Relaxed structures from a DFT study of the aqueous cleavage of the Si-N bond of Si(NH2)(OH)2-N(SiH3)2 (a cluster model of silicon nitride) by OH⁻; 3 further explicit waters

They can include metastable forms and fragments. Learned potentials proposed many of the starting structures.

The reactants' complex (17 H, 2 N, 6 O and 3 Si atoms, charge -1, singlet), relaxed in B3LYP-D4 in a continuum of water:
28
pbc="F F F"
N 0.854 1.443 -0.198
Si -0.427 0.255 -0.047
O -0.644 -0.312 -1.594
O -0.039 -0.842 1.036
N -1.963 0.984 0.373
Si -2.752 0.412 1.81
Si -2.73 2.157 -0.645
O 2.508 -0.836 1.884
O 1.595 -1.88 -2.182
O 0.603 -3.198 0.054
O 3.135 0.017 -0.831
H 1.1 1.92 0.672
H 0.701 2.161 -0.909
H 0.119 -0.83 -1.943
H 3.805 0.586 -1.239
H -4.032 1.162 1.933
H -3.085 -1.034 1.755
H -1.96 0.661 3.04
H -3.269 3.287 0.154
H -1.736 2.689 -1.61
H -3.864 1.585 -1.421
H 2.972 -0.585 1.064
H 2.253 -1.26 -1.794
H 1.337 -2.462 -1.428
H 0.339 -2.314 0.466
H 1.289 -3.553 0.639
H 2.343 0.611 -0.646
H 1.548 -0.824 1.607

The products' complex (17 H, 2 N, 6 O and 3 Si atoms, charge -1, singlet), relaxed in B3LYP-D4 in a continuum of water:
28
pbc="F F F"
N -1.579 0.217 -2.562
Si -1.871 0.685 -0.902
O -3.458 1.15 -0.661
O -1.015 2.097 -0.709
N 0.8 -0.033 1.71
Si 0.431 1.155 2.914
Si 1.925 -1.343 1.835
O -0.195 -2.548 -0.831
O 1.693 1.421 -0.691
O -1.507 -0.49 0.095
O 1.101 -0.64 -2.451
H -2.064 -0.625 -2.877
H -1.724 0.944 -3.264
H -3.796 1.848 -1.241
H -0.021 -0.222 1.086
H 1.626 1.346 3.773
H -0.713 0.763 3.783
H 0.077 2.447 2.275
H 1.264 -2.636 2.159
H 2.894 -1.023 2.912
H 2.666 -1.531 0.562
H 0.932 -1.415 -1.874
H 1.598 0.681 -1.34
H -0.036 1.985 -0.74
H -0.728 -1.775 -0.447
H -0.028 -3.148 -0.091
H 0.176 -0.296 -2.601
H 1.552 0.987 0.178

An intermediate (17 H, 2 N, 6 O and 3 Si atoms, charge -1, singlet), relaxed in B3LYP-D4 in a continuum of water:
28
pbc="F F F"
N 1.061 1.097 0.547
Si 0.082 -0.297 0.072
O -1.437 0.644 0.357
O 1.583 -1.133 -0.351
N -0.381 -1.531 1.271
Si 0.873 -2.519 1.94
Si -2.045 -1.734 1.693
O -0.482 -0.544 -1.525
O 1.081 0.656 -3.476
O -1.59 2.808 -1.345
O 1.249 2.774 -1.634
H 0.659 1.739 1.228
H 2.024 0.893 0.808
H -1.487 1.063 1.227
H 1.438 -1.89 -0.934
H 0.322 -3.198 3.148
H 2.042 -1.732 2.407
H 1.362 -3.608 1.052
H -2.182 -3.025 2.425
H -2.591 -0.688 2.6
H -2.936 -1.829 0.509
H -1.372 -0.191 -1.667
H 0.531 0.144 -2.838
H 1.269 1.476 -2.973
H -0.641 2.956 -1.532
H -1.58 2.031 -0.732
H 1.244 2.176 -0.82
H 1.905 3.464 -1.456

An intermediate (17 H, 2 N, 6 O and 3 Si atoms, charge -1, singlet), relaxed in B3LYP-D4 in a continuum of water:
28
pbc="F F F"
N 1.965 -1.393 -1.815
Si 1.141 -0.539 -0.129
O 0.374 -2.013 -0.001
O 0.639 0.052 1.42
N 0.297 0.622 -1.171
Si 1.057 2.137 -1.497
Si -1.278 0.197 -1.741
O 2.751 -0.114 0.143
O -1.259 2.044 1.647
O -1.176 -1.801 2.093
O -3.021 -0.013 2.406
H 2.573 -2.184 -1.583
H 1.245 -1.752 -2.446
H -0.238 -2.064 0.805
H -0.026 -0.559 1.842
H 0.115 3.017 -2.232
H 2.281 1.98 -2.33
H 1.471 2.831 -0.249
H -1.232 -0.946 -2.696
H -2.187 -0.2 -0.637
H -1.875 1.356 -2.449
H 2.531 -0.73 -2.349
H -2.314 -0.751 2.331
H -0.5 1.439 1.468
H -0.972 -2.338 2.872
H -1.959 1.416 1.937
H -3.263 0.013 3.343
H 2.861 0.294 1.015

An intermediate (17 H, 2 N, 6 O and 3 Si atoms, charge -1, singlet), relaxed in B3LYP-D4 in a continuum of water:
28
pbc="F F F"
N 0.538 1.933 -1.836
Si -0.177 0.797 -0.106
O -1.308 2.057 -0.109
O 1.33 1.177 0.578
N -0.757 -0.003 1.431
Si -0.322 0.61 2.975
Si -1.608 -1.479 1.203
O -0.36 -0.447 -1.108
O -1.494 -0.267 -3.43
O 1.392 -2.338 -1.215
O 2.759 -1.22 0.954
H -0.209 1.926 -2.534
H 0.781 2.914 -1.672
H -1.955 1.938 0.601
H 1.91 1.772 0.085
H -0.325 2.098 2.987
H -1.292 0.16 4.013
H 1.022 0.179 3.457
H -0.787 -2.639 0.763
H -2.768 -1.367 0.278
H -2.177 -1.887 2.525
H 1.347 1.487 -2.276
H -1.033 -0.324 -2.524
H -0.772 -0.272 -4.075
H 0.683 -1.604 -1.164
H 0.934 -3.142 -0.929
H 2.301 -0.351 0.926
H 2.344 -1.707 0.204
